Relaxed surfaces of HfCuSi2 (P4/nmm)

Miller indices refer to the conventional cell with roughly a = 3.7 Å, c = 8.9 Å. A slab's termination, or an adsorbate's site, needn't be the most stable one. Unless it was free, the lattice is the bulk crystal's, which may come from another functional.

A (111) slab (10 Cu, 10 Hf and 20 Si atoms), relaxed in PBEsol:
40
Lattice="5.1659 0 0 2.583 9.2389 0 0 0 27.3998" pbc="T T F"
Si 5.166 5.222 7.594
Si 5.166 7.489 8.144
Hf 2.582 6.113 8.306
Cu 1.314 3.561 8.667
Cu 3.851 3.561 8.667
Hf 2.583 0.89 9.38
Si 5.166 1.75 9.379
Si 3.792 7.812 10.123
Si 6.54 7.811 10.123
Si 2.583 4.637 10.394
Hf 5.166 5.458 10.576
Cu 1.269 2.826 11.191
Cu 3.897 2.826 11.191
Hf 5.166 0.257 11.808
Si 2.583 0.99 12.026
Si 3.88 7.061 12.476
Si 6.452 7.061 12.476
Si 5.166 3.934 12.882
Hf 2.583 4.696 13.122
Cu 1.289 2.092 13.7
Cu 3.877 2.092 13.7
Hf 5.166 8.727 14.278
Si 5.166 0.251 14.518
Si 3.869 6.361 14.923
Si 6.463 6.362 14.923
Si 2.583 3.194 15.374
Hf 5.166 3.927 15.591
Cu 1.269 1.358 16.209
Cu 3.897 1.358 16.209
Hf 2.583 7.965 16.824
Si 5.166 8.785 17.005
Si 3.957 5.611 17.276
Si 6.375 5.612 17.277
Si 5.166 2.434 18.021
Hf 2.583 3.295 18.02
Cu 1.315 0.623 18.733
Cu 3.852 0.623 18.733
Hf 5.167 7.31 19.094
Si 2.583 5.934 19.256
Si 2.583 8.201 19.806

A (111) slab (10 Cu, 10 Hf and 20 Si atoms), relaxed in PBEsol with the first 16 atoms held:
40
Lattice="5.1659 0 0 2.583 9.2389 0 0 0 26.9688" pbc="T T F"
Cu 1.291 2.814 11.22
Cu 3.874 2.814 11.22
Hf 5.166 0.192 11.802
Si 2.583 0.973 12.029
Si 3.874 7.073 12.46
Si 6.457 7.073 12.46
Si 5.166 3.933 12.891
Hf 2.583 4.714 13.118
Cu 1.291 2.092 13.7
Cu 3.874 2.092 13.7
Hf 5.166 8.709 14.282
Si 5.166 0.251 14.509
Si 3.874 6.35 14.94
Si 6.457 6.35 14.94
Si 2.583 3.211 15.371
Hf 5.166 3.992 15.598
Si 3.867 8.45 7.748
Si 6.463 8.45 7.744
Si 5.166 5.745 7.825
Hf 2.583 6.159 8.283
Cu 1.269 3.649 8.646
Cu 3.898 3.649 8.647
Si 5.165 1.718 9.23
Hf 2.582 0.95 9.336
Si 3.884 7.79 10.066
Si 6.448 7.791 10.064
Si 2.583 4.607 10.381
Hf 5.166 5.433 10.666
Cu 1.268 1.369 16.203
Cu 3.898 1.369 16.203
Hf 2.583 8.028 16.723
Si 5.166 8.761 16.966
Si 3.86 5.629 17.473
Si 6.47 5.63 17.469
Si 5.166 2.453 18.024
Hf 2.583 3.189 17.966
Cu 1.293 0.582 18.703
Cu 3.873 0.582 18.703
Hf 5.165 7.373 19.143
Si 2.582 7.881 19.516

A (112) slab (10 Cu, 10 Hf and 20 Si atoms), relaxed in PBEsol:
40
Lattice="5.1659 0 0 0 10.2651 0 0 0 24.6085" pbc="T T F"
Si 0 4.845 7.457
Cu 1.293 2.694 7.753
Cu 3.873 2.694 7.753
Si 1.34 7.619 7.913
Si 3.826 7.619 7.913
Hf 2.583 10.207 7.938
Si 0 0.754 8.037
Hf 2.583 5.211 7.999
Si 2.583 3.229 9.694
Hf 0 8.877 9.937
Cu 1.274 1.27 10.066
Cu 3.892 1.27 10.066
Hf 0 3.93 10.143
Si 1.302 6.386 10.11
Si 3.864 6.386 10.11
Si 2.583 9.497 10.43
Si 0 1.94 12.007
Hf 2.583 2.588 12.313
Si 1.307 5.066 12.304
Si 3.859 5.066 12.304
Hf 2.583 7.543 12.295
Cu 1.278 10.198 12.304
Cu 3.888 10.198 12.304
Si 0 8.191 12.601
Si 2.583 0.634 14.178
Si 1.302 3.745 14.499
Si 3.864 3.745 14.499
Hf 0 6.202 14.466
Cu 1.274 8.861 14.543
Cu 3.892 8.861 14.543
Hf 0 1.254 14.672
Si 2.583 6.903 14.915
Hf 2.583 4.92 16.609
Si 0 9.377 16.571
Si 1.34 2.512 16.695
Si 3.826 2.512 16.695
Hf 2.583 10.189 16.67
Cu 1.293 7.438 16.855
Cu 3.873 7.438 16.855
Si 0 5.286 17.152

A (102) slab (8 Cu, 8 Hf and 16 Si atoms), relaxed in PBEsol:
32
Lattice="3.6528 0 0 0 11.4917 0 0 0 24.8688" pbc="T T F"
Cu 2.74 2.839 7.529
Si 2.74 8.461 7.653
Si 2.74 0.548 7.846
Hf 2.74 5.833 7.813
Si 0.913 4.033 8.248
Cu 0.913 1.671 8.792
Hf 0.913 10.214 8.845
Si 0.913 7.484 8.999
Cu 2.74 0.529 10.247
Hf 2.74 3.539 10.322
Si 2.74 6.307 10.442
Si 2.74 9.642 10.743
Si 0.913 1.73 11.204
Cu 0.913 10.852 11.716
Si 0.913 5.111 11.758
Hf 0.913 7.887 11.765
Hf 2.74 1.163 13.104
Si 2.74 3.939 13.111
Cu 2.74 9.689 13.153
Si 2.74 7.32 13.665
Si 0.913 10.899 14.126
Si 0.913 2.742 14.427
Hf 0.913 5.511 14.547
Cu 0.913 8.521 14.621
Si 2.74 1.566 15.869
Hf 2.74 10.328 16.024
Cu 2.74 7.379 16.077
Si 2.74 5.017 16.621
Si 0.913 8.502 17.022
Hf 0.913 3.217 17.056
Si 0.913 0.589 17.216
Cu 0.913 6.211 17.34

A (113) slab (24 Cu, 24 Hf and 48 Si atoms), relaxed in PBEsol:
96
Lattice="10.3318 0 0 2.583 11.7784 0 0 0 26.6716" pbc="T T F"
Hf 5.166 0.965 8.148
Hf 10.332 0.965 8.148
Si 2.583 1.491 8.359
Si 7.749 1.491 8.359
Cu 1.282 3.465 8.419
Cu 3.884 3.465 8.419
Cu 6.448 3.465 8.419
Cu 9.05 3.465 8.419
Si 2.582 5.573 8.474
Si 7.748 5.573 8.474
Si 2.583 10.099 8.597
Si 7.749 10.099 8.597
Hf 5.165 5.877 9.087
Hf 10.331 5.877 9.087
Si 3.931 8.256 9.409
Si 6.401 8.256 9.41
Si 9.097 8.256 9.409
Si 11.567 8.256 9.41
Hf 5.167 10.814 9.8
Hf 10.333 10.814 9.8
Si 5.166 3.662 10.449
Si 10.332 3.662 10.449
Cu 1.342 1.704 10.475
Cu 3.825 1.704 10.475
Cu 6.508 1.704 10.475
Cu 8.991 1.704 10.475
Si 2.584 11.562 10.514
Si 7.749 11.562 10.514
Hf 2.583 4.286 10.996
Hf 7.749 4.286 10.996
Si 3.888 6.661 11.399
Si 6.442 6.662 11.4
Si 9.054 6.661 11.399
Si 11.608 6.662 11.4
Hf 2.583 9.104 11.714
Hf 7.749 9.104 11.714
Si 5.166 9.688 12.26
Si 10.332 9.688 12.26
Cu 3.904 11.728 12.414
Cu 6.429 11.727 12.414
Cu 9.07 11.728 12.414
Cu 11.595 11.727 12.414
Si 2.584 2.002 12.507
Si 7.75 2.002 12.507
Hf 5.167 2.555 12.941
Hf 10.333 2.555 12.941
Si 1.284 4.981 13.336
Si 3.882 4.981 13.335
Si 6.45 4.981 13.336
Si 9.048 4.981 13.335
Hf 5.165 7.408 13.731
Hf 10.331 7.408 13.731
Si 2.582 7.96 14.164
Si 7.748 7.96 14.164
Cu 3.844 10.012 14.257
Cu 6.486 10.013 14.258
Cu 9.01 10.012 14.257
Cu 11.652 10.013 14.258
Si 5.166 0.275 14.412
Si 10.332 0.275 14.412
Hf 2.583 0.859 14.958
Hf 7.749 0.859 14.958
Si 1.277 3.301 15.272
Si 3.89 3.301 15.272
Si 6.443 3.301 15.272
Si 9.056 3.301 15.272
Hf 2.583 5.676 15.675
Hf 7.749 5.676 15.675
Si 5.166 6.3 16.222
Si 10.332 6.3 16.222
Cu 3.824 8.258 16.197
Cu 6.507 8.258 16.197
Cu 8.99 8.258 16.197
Cu 11.673 8.258 16.197
Si 5.165 10.179 16.157
Si 10.331 10.179 16.157
Hf 2.582 10.927 16.872
Hf 7.748 10.927 16.872
Si 1.235 1.706 17.262
Si 3.931 1.707 17.262
Si 6.401 1.706 17.262
Si 9.097 1.707 17.262
Hf 5.167 4.085 17.585
Hf 10.333 4.085 17.585
Si 5.166 11.642 18.075
Si 10.332 11.642 18.075
Si 2.584 4.389 18.197
Si 7.75 4.389 18.197
Cu 3.884 6.498 18.253
Cu 6.448 6.497 18.253
Cu 9.05 6.498 18.253
Cu 11.614 6.497 18.253
Si 2.583 8.472 18.313
Si 7.749 8.472 18.313
Hf 5.166 8.997 18.524
Hf 10.332 8.997 18.524
